Relaxed structures from a DFT study of interstitial Co at the 30° Shockley partial in Si (Fd-3m)

They can include metastable forms and reference structures, such as a clean host or a free molecule. Learned potentials proposed many of the starting structures, and made any amorphous part.

The defect in the dipole's cell (CoSi576, charge +1, net moment 2 μB), relaxed in r2SCAN:
577
Lattice="20.5541 -18.8822 0.9265 19.5229 18.8822 -0.7957 0 0 15.3992" pbc="T T T"
Si 11.992 9.029 -0.319
Si 27.561 9.833 -0.271
Si 16.5 5.888 -0.151
Si 25.377 6.672 -0.178
Si 25.36 9.021 -0.185
Si 14.233 9.809 -0.203
Si 14.259 12.176 -0.182
Si 16.551 3.532 -0.086
Si 23.228 3.53 -0.071
Si 23.169 5.881 -0.125
Si 18.725 6.667 -0.122
Si 18.706 9.024 -0.138
Si 20.93 9.806 -0.134
Si 20.939 12.163 -0.105
Si 23.158 12.949 -0.131
Si 16.501 12.952 -0.116
Si 23.193 15.306 -0.065
Si 21.019 2.739 -0.046
Si 16.56 15.311 -0.042
Si 18.802 16.105 -0.017
Si 12.38 -0.41 0.14
Si 18.914 -0.398 0.081
Si 14.552 0.39 0.067
Si 21.119 0.386 0.061
Si 12.423 -2.777 0.265
Si 25.758 -2.748 0.251
Si 28.088 -6.66 0.402
Si 10.289 -6.035 0.435
Si 10.285 -3.726 0.437
Si 30.328 -3.445 0.442
Si 30.323 -5.837 0.502
Si 8.047 -6.719 0.553
Si 5.877 -2.773 0.671
Si 32.599 -2.72 0.827
Si 5.951 -0.392 0.849
Si 3.787 0.409 0.941
Si 39.553 -0.409 1.067
Si 37.362 0.396 1.118
Si 4.064 2.764 1.163
Si 6.332 3.53 1.243
Si 32.824 -0.379 1.275
Si 6.377 5.894 1.318
Si 33.122 3.602 1.423
Si 33.137 5.935 1.474
Si 8.626 6.648 1.518
Si 28.675 6.741 1.565
Si 28.686 9.075 1.626
Si 10.876 9.84 1.578
Si 9.186 -0.623 1.716
Si 10.949 2.695 1.68
Si 30.917 2.876 1.656
Si 13.136 5.88 1.68
Si 26.493 5.893 1.737
Si 15.357 9.03 1.736
Si 13.173 3.517 1.761
Si 26.551 3.541 1.79
Si 19.842 5.88 1.812
Si 15.367 6.668 1.758
Si 22.06 6.664 1.802
Si 22.037 9.017 1.788
Si 17.589 9.809 1.783
Si 24.252 9.8 1.75
Si 24.253 12.149 1.775
Si 17.607 12.169 1.812
Si 19.836 12.953 1.829
Si 28.825 -0.382 1.938
Si 24.478 0.389 1.937
Si 17.679 2.744 1.862
Si 24.351 2.742 1.854
Si 19.896 3.526 1.867
Si 19.887 15.31 1.901
Si 22.112 16.107 1.884
Si 15.597 -0.399 2.041
Si 22.272 -0.402 1.976
Si 11.246 0.368 2.036
Si 17.802 0.391 2.003
Si 17.963 -16.118 2.097
Si 20.189 -15.32 2.08
Si 20.242 -12.963 2.149
Si 20.178 -3.535 2.112
Si 15.726 -2.753 2.128
Si 22.396 -2.754 2.117
Si 15.822 -12.155 2.205
Si 22.472 -12.178 2.167
Si 15.823 -9.807 2.228
Si 22.487 -9.819 2.196
Si 18.039 -9.025 2.192
Si 24.72 -9.04 2.243
Si 18.016 -6.672 2.179
Si 24.709 -6.679 2.221
Si 13.572 -5.903 2.242
Si 20.234 -5.89 2.169
Si 13.527 -3.55 2.192
Si 26.901 -3.528 2.218
Si 30.888 0.608 2.242
Si 11.39 -9.064 2.347
Si 26.94 -5.892 2.3
Si 9.169 -2.883 2.327
Si 29.126 -2.708 2.298
Si 29.201 -9.852 2.401
Si 11.377 -6.724 2.372
Si 31.451 -6.659 2.461
Si 6.941 -5.955 2.5
Si 6.961 -3.617 2.546
Si 33.7 -5.907 2.66
Si 33.745 -3.542 2.734
Si 7.256 0.366 2.697
Si 36.012 -2.774 2.816
Si 2.716 -0.407 2.86
Si 0.526 0.398 2.912
Si 36.291 -0.418 3.037
Si 34.125 0.382 3.126
Si 7.477 2.706 3.151
Si 34.196 2.765 3.301
Si 32.03 6.717 3.417
Si 9.748 3.433 3.536
Si 29.778 3.716 3.536
Si 9.752 5.825 3.477
Si 29.753 6.042 3.494
Si 11.992 9.03 3.532
Si 11.988 6.649 3.577
Si 14.231 9.813 3.649
Si 27.579 9.812 3.584
Si 14.317 2.736 3.728
Si 27.643 2.764 3.727
Si 16.494 5.883 3.699
Si 23.182 5.881 3.725
Si 18.72 6.665 3.727
Si 25.393 6.677 3.674
Si 18.705 9.023 3.71
Si 25.366 9.026 3.665
Si 20.929 9.808 3.715
Si 14.253 12.183 3.674
Si 20.944 12.165 3.742
Si 16.495 12.954 3.74
Si 23.166 12.951 3.716
Si 27.695 0.396 3.838
Si 21.025 2.74 3.801
Si 16.543 3.526 3.766
Si 23.233 3.527 3.775
Si 16.547 15.314 3.817
Si 23.215 15.309 3.779
Si 18.787 16.105 3.84
Si 18.956 -0.396 3.919
Si 25.521 -0.401 3.911
Si 14.439 0.387 3.948
Si 21.16 0.388 3.898
Si 21.276 -16.116 3.997
Si 16.883 -15.316 4.049
Si 23.518 -15.322 4.022
Si 19.057 -2.75 4.027
Si 12.226 -0.427 4.047
Si 16.926 -12.961 4.102
Si 23.576 -12.963 4.095
Si 19.145 -12.17 4.084
Si 19.148 -9.813 4.113
Si 21.372 -9.032 4.118
Si 21.351 -6.676 4.103
Si 16.903 -5.892 4.105
Si 23.577 -5.898 4.131
Si 16.848 -3.539 4.052
Si 23.524 -3.542 4.065
Si 12.416 -2.773 4.122
Si 25.745 -2.748 4.105
Si 25.819 -12.188 4.161
Si 25.844 -9.82 4.182
Si 14.713 -9.029 4.162
Si 14.692 -6.678 4.155
Si 12.504 -9.829 4.251
Si 28.084 -9.041 4.299
Si 28.092 -6.661 4.251
Si 10.244 -5.911 4.291
Si 30.331 -5.843 4.348
Si 10.225 -3.55 4.299
Si 30.344 -3.454 4.286
Si 8.046 -6.722 4.408
Si 5.917 -2.791 4.513
Si 6.132 -0.429 4.636
Si 32.63 -2.741 4.657
Si 3.924 0.391 4.745
Si 30.935 0.562 4.686
Si 32.999 -0.411 5.027
Si 39.493 -0.409 4.957
Si 37.299 0.394 5.022
Si 4.083 2.755 5.002
Si 6.346 3.519 5.077
Si 6.385 5.888 5.16
Si 33.139 3.611 5.259
Si 33.197 5.969 5.323
Si 30.931 2.797 5.386
Co 30.925 5.188 5.421
Si 8.631 6.646 5.363
Si 10.875 9.841 5.429
Si 10.922 2.681 5.545
Si 13.126 5.869 5.533
Si 28.69 6.726 5.503
Si 28.697 9.066 5.502
Si 13.158 3.501 5.616
Si 26.529 3.541 5.642
Si 26.496 5.887 5.596
Si 15.36 6.66 5.608
Si 22.06 6.664 5.646
Si 15.355 9.024 5.584
Si 22.035 9.016 5.635
Si 17.588 9.804 5.632
Si 24.25 9.799 5.599
Si 24.248 12.147 5.629
Si 28.979 -0.365 5.693
Si 17.684 2.745 5.708
Si 24.333 2.74 5.712
Si 19.899 3.527 5.714
Si 19.843 5.881 5.657
Si 17.611 12.164 5.658
Si 19.84 12.951 5.675
Si 19.894 15.309 5.743
Si 22.122 16.107 5.723
Si 15.632 -0.399 5.846
Si 17.828 0.393 5.824
Si 24.442 0.388 5.833
Si 20.184 -15.319 5.936
Si 22.245 -0.404 5.855
Si 17.956 -16.119 5.957
Si 20.238 -12.962 6.004
Si 22.468 -12.173 6.02
Si 22.488 -9.814 6.047
Si 18.047 -9.02 6.044
Si 18.016 -6.668 6.033
Si 20.233 -5.889 6.022
Si 13.534 -3.552 6.04
Si 20.175 -3.536 5.965
Si 15.732 -2.753 5.969
Si 22.392 -2.755 5.971
Si 11.089 0.349 5.987
Si 15.876 -12.135 6.053
Si 15.827 -9.789 6.081
Si 24.722 -9.034 6.095
Si 24.715 -6.671 6.071
Si 13.578 -5.905 6.085
Si 26.95 -5.881 6.146
Si 26.917 -3.513 6.063
Si 29.155 -2.697 6.136
Si 11.388 -9.054 6.172
Si 11.379 -6.719 6.171
Si 29.202 -9.853 6.25
Si 31.445 -6.658 6.316
Si 9.143 -2.873 6.306
Si 6.934 -5.957 6.354
Si 6.942 -3.62 6.425
Si 33.691 -5.901 6.519
Si 33.732 -3.532 6.604
Si 35.993 -2.767 6.677
Si 2.778 -0.406 6.656
Si 0.585 0.398 6.721
Si 7.09 0.394 6.651
Si 36.153 -0.402 6.934
Si 9.141 -0.62 6.961
Si 33.945 0.42 7.045
Si 7.448 2.724 7.021
Si 34.156 2.782 7.178
Si 9.745 5.83 7.331
Si 32.037 6.729 7.283
Si 9.732 3.442 7.392
Si 29.855 3.529 7.388
Si 29.812 5.925 7.432
Si 11.984 6.649 7.428
Si 11.992 9.029 7.38
Si 27.565 9.824 7.431
Si 16.499 5.888 7.548
Si 25.381 6.672 7.523
Si 25.36 9.02 7.513
Si 14.232 9.809 7.497
Si 14.259 12.176 7.518
Si 27.853 0.421 7.635
Si 14.331 2.737 7.574
Si 27.652 2.769 7.554
Si 16.55 3.532 7.614
Si 23.223 3.529 7.63
Si 23.17 5.881 7.573
Si 18.725 6.667 7.576
Si 18.706 9.024 7.561
Si 20.929 9.806 7.565
Si 20.938 12.163 7.594
Si 23.157 12.95 7.568
Si 16.501 12.952 7.583
Si 23.193 15.306 7.634
Si 25.637 -0.395 7.731
Si 21.016 2.739 7.653
Si 16.56 15.311 7.658
Si 18.801 16.105 7.683
Si 21.29 -16.117 7.84
Si 12.38 -0.41 7.839
Si 18.913 -0.398 7.781
Si 14.552 0.39 7.767
Si 21.118 0.385 7.76
Si 16.861 -15.319 7.899
Si 23.53 -15.324 7.862
Si 23.582 -12.964 7.939
Si 19.14 -12.171 7.938
Si 16.84 -3.536 7.904
Si 23.533 -3.534 7.913
Si 19.049 -2.751 7.879
Si 16.919 -12.963 7.976
Si 25.825 -12.194 8.005
Si 19.148 -9.814 7.966
Si 25.845 -9.824 8.03
Si 14.71 -9.029 8.018
Si 21.373 -9.031 7.969
Si 14.682 -6.679 8.009
Si 21.356 -6.673 7.953
Si 16.895 -5.89 7.957
Si 23.583 -5.893 7.98
Si 12.423 -2.777 7.965
Si 25.76 -2.746 7.952
Si 12.491 -9.806 8.088
Si 28.084 -9.042 8.147
Si 28.088 -6.661 8.102
Si 10.287 -6.032 8.136
Si 10.284 -3.723 8.136
Si 30.33 -3.446 8.145
Si 30.324 -5.838 8.203
Si 8.049 -6.725 8.252
Si 5.876 -2.773 8.37
Si 32.599 -2.719 8.528
Si 5.951 -0.392 8.549
Si 3.786 0.409 8.64
Si 39.552 -0.409 8.766
Si 37.361 0.395 8.82
Si 4.064 2.764 8.863
Si 6.332 3.53 8.943
Si 32.82 -0.377 8.982
Si 6.377 5.894 9.019
Si 33.122 3.603 9.144
Si 33.138 5.936 9.185
Si 8.626 6.648 9.217
Si 28.675 6.732 9.346
Si 28.688 9.069 9.33
Si 10.876 9.84 9.278
Si 9.185 -0.623 9.416
Si 10.95 2.694 9.379
Si 30.917 2.877 9.365
Si 13.136 5.88 9.379
Si 26.488 5.892 9.441
Si 15.357 9.03 9.436
Si 24.252 9.8 9.449
Si 13.174 3.516 9.461
Si 26.547 3.541 9.492
Si 19.842 5.88 9.509
Si 15.367 6.668 9.457
Si 22.059 6.664 9.5
Si 22.037 9.017 9.486
Si 17.589 9.809 9.483
Si 24.253 12.149 9.474
Si 17.607 12.168 9.512
Si 19.836 12.953 9.528
Si 28.83 -0.379 9.644
Si 24.478 0.389 9.638
Si 17.679 2.744 9.562
Si 24.348 2.742 9.552
Si 19.896 3.526 9.568
Si 19.887 15.31 9.6
Si 22.112 16.107 9.583
Si 15.597 -0.399 9.741
Si 22.272 -0.402 9.676
Si 11.246 0.368 9.736
Si 17.802 0.391 9.703
Si 17.963 -16.118 9.797
Si 20.189 -15.32 9.777
Si 20.178 -3.535 9.812
Si 15.726 -2.753 9.828
Si 22.396 -2.754 9.817
Si 20.243 -12.963 9.853
Si 15.823 -12.153 9.907
Si 22.472 -12.178 9.868
Si 15.823 -9.805 9.932
Si 22.488 -9.819 9.897
Si 18.04 -9.024 9.893
Si 24.72 -9.04 9.943
Si 18.017 -6.671 9.879
Si 24.709 -6.678 9.921
Si 13.572 -5.902 9.943
Si 20.234 -5.889 9.869
Si 13.527 -3.55 9.892
Si 26.902 -3.527 9.918
Si 11.39 -9.062 10.049
Si 26.941 -5.891 10
Si 9.169 -2.883 10.028
Si 29.127 -2.706 10
Si 30.89 0.612 9.962
Si 29.2 -9.852 10.101
Si 11.377 -6.723 10.07
Si 31.451 -6.66 10.162
Si 6.942 -5.957 10.198
Si 6.961 -3.617 10.245
Si 33.7 -5.907 10.36
Si 33.745 -3.542 10.436
Si 7.255 0.366 10.397
Si 36.013 -2.776 10.516
Si 2.716 -0.407 10.559
Si 0.525 0.398 10.611
Si 36.291 -0.422 10.738
Si 34.127 0.378 10.83
Si 7.477 2.707 10.851
Si 34.205 2.758 11.016
Si 32.03 6.72 11.124
Si 9.747 3.433 11.236
Si 9.753 5.825 11.176
Si 11.993 9.03 11.231
Si 29.789 3.715 11.251
Si 29.794 6.022 11.255
Si 11.988 6.649 11.277
Si 14.231 9.813 11.349
Si 27.578 9.814 11.286
Si 14.317 2.737 11.428
Si 27.652 2.765 11.417
Si 16.494 5.883 11.399
Si 23.177 5.881 11.423
Si 18.72 6.665 11.426
Si 25.386 6.677 11.377
Si 18.705 9.023 11.41
Si 25.365 9.026 11.364
Si 20.929 9.807 11.414
Si 14.253 12.182 11.373
Si 20.944 12.165 11.442
Si 16.495 12.953 11.44
Si 23.167 12.951 11.415
Si 27.694 0.399 11.54
Si 21.026 2.741 11.501
Si 16.544 3.526 11.467
Si 23.235 3.528 11.476
Si 16.548 15.312 11.517
Si 23.215 15.309 11.479
Si 18.788 16.105 11.539
Si 18.956 -0.396 11.618
Si 25.522 -0.401 11.612
Si 14.439 0.387 11.648
Si 21.161 0.388 11.598
Si 21.275 -16.116 11.695
Si 16.886 -15.315 11.747
Si 23.517 -15.322 11.721
Si 19.057 -2.749 11.726
Si 12.226 -0.427 11.746
Si 16.918 -12.959 11.813
Si 23.576 -12.963 11.796
Si 19.138 -12.171 11.784
Si 19.146 -9.815 11.814
Si 21.37 -9.033 11.818
Si 21.351 -6.677 11.803
Si 16.905 -5.89 11.805
Si 23.576 -5.899 11.831
Si 16.849 -3.538 11.752
Si 23.524 -3.543 11.765
Si 12.416 -2.773 11.823
Si 25.744 -2.748 11.805
Si 25.818 -12.188 11.861
Si 12.512 -9.831 11.945
Si 25.844 -9.82 11.882
Si 14.715 -9.025 11.866
Si 14.694 -6.676 11.856
Si 28.084 -9.041 11.998
Si 28.092 -6.661 11.951
Si 10.245 -5.914 11.992
Si 30.33 -5.843 12.048
Si 10.225 -3.552 11.999
Si 30.344 -3.454 11.987
Si 8.045 -6.722 12.106
Si 5.917 -2.791 12.211
Si 6.131 -0.429 12.335
Si 32.628 -2.738 12.357
Si 3.923 0.391 12.444
Si 30.935 0.61 12.419
Si 32.985 -0.408 12.725
Si 39.493 -0.409 12.657
Si 37.301 0.394 12.721
Si 4.082 2.755 12.702
Si 6.345 3.519 12.776
Si 6.385 5.888 12.859
Si 33.133 3.613 12.955
Si 33.144 5.949 13.025
Si 30.935 2.861 13.078
Si 8.631 6.646 13.063
Si 10.874 9.841 13.128
Si 10.922 2.681 13.244
Si 13.127 5.869 13.233
Si 28.69 6.727 13.207
Si 28.688 9.063 13.204
Si 13.158 3.501 13.315
Si 26.54 3.546 13.34
Si 26.497 5.897 13.295
Si 15.361 6.66 13.308
Si 22.058 6.664 13.346
Si 15.355 9.023 13.284
Si 22.035 9.016 13.335
Si 17.589 9.804 13.332
Si 24.25 9.799 13.299
Si 24.248 12.147 13.329
Si 28.986 -0.361 13.39
Si 17.685 2.745 13.408
Si 24.343 2.743 13.411
Si 19.901 3.527 13.415
Si 19.843 5.881 13.357
Si 17.611 12.164 13.359
Si 19.841 12.951 13.375
Si 19.895 15.309 13.443
Si 22.122 16.107 13.423
Si 15.632 -0.4 13.545
Si 17.828 0.393 13.523
Si 24.442 0.39 13.532
Si 20.184 -15.319 13.636
Si 22.246 -0.403 13.555
Si 17.957 -16.118 13.656
Si 20.235 -12.961 13.704
Si 22.465 -12.174 13.72
Si 22.487 -9.814 13.747
Si 18.041 -9.023 13.744
Si 18.015 -6.671 13.733
Si 20.232 -5.89 13.722
Si 13.534 -3.554 13.74
Si 20.175 -3.536 13.665
Si 15.732 -2.753 13.669
Si 22.391 -2.755 13.67
Si 11.089 0.349 13.686
Si 15.829 -12.152 13.751
Si 15.825 -9.804 13.78
Si 24.721 -9.034 13.795
Si 24.715 -6.671 13.77
Si 13.577 -5.906 13.785
Si 26.949 -5.881 13.846
Si 26.917 -3.513 13.763
Si 29.153 -2.693 13.833
Si 29.202 -9.853 13.95
Si 11.388 -9.065 13.873
Si 11.38 -6.729 13.871
Si 31.445 -6.658 14.015
Si 9.143 -2.874 14.005
Si 6.934 -5.956 14.052
Si 6.942 -3.619 14.123
Si 33.691 -5.9 14.219
Si 33.732 -3.532 14.301
Si 35.994 -2.768 14.376
Si 2.778 -0.406 14.356
Si 0.585 0.398 14.421
Si 7.09 0.393 14.35
Si 36.156 -0.405 14.632
Si 9.141 -0.621 14.66
Si 33.949 0.415 14.737
Si 7.447 2.724 14.721
Si 34.165 2.776 14.858
Si 9.745 5.83 15.03
Si 32.032 6.721 14.971
Si 9.732 3.442 15.092
Si 29.849 3.544 15.084
Si 29.836 5.903 15.075
Si 11.984 6.649 15.128
Si 27.846 0.416 15.328
Si 14.331 2.737 15.273
Si 27.66 2.762 15.257
Si 25.634 -0.399 15.429
Si 21.289 -16.117 15.54
Si 16.865 -15.318 15.599
Si 23.529 -15.324 15.562
Si 23.581 -12.965 15.638
Si 19.132 -12.173 15.637
Si 16.841 -3.536 15.604
Si 23.531 -3.537 15.612
Si 19.049 -2.751 15.578
Si 16.909 -12.961 15.663
Si 25.824 -12.194 15.704
Si 19.146 -9.816 15.664
Si 25.845 -9.825 15.729
Si 14.709 -9.03 15.714
Si 21.371 -9.032 15.669
Si 14.684 -6.68 15.708
Si 21.355 -6.675 15.652
Si 16.895 -5.89 15.656
Si 23.582 -5.894 15.679
Si 12.497 -9.816 15.793
Si 28.084 -9.042 15.847
